Relaxed structures from a DFT study of MoC (P-6m2)

They can include metastable forms and reference structures, such as a clean host or a free molecule. Learned potentials proposed many of the starting structures, and made any amorphous part.

A crystal (1 C and 1 Mo atoms), relaxed in rev-vdW-DF2:
2
Lattice="2.909 0 0 -1.4545 2.5193 0 0 0 2.8217" pbc="T T T"
Mo 0 0 0
C 0 1.68 1.411
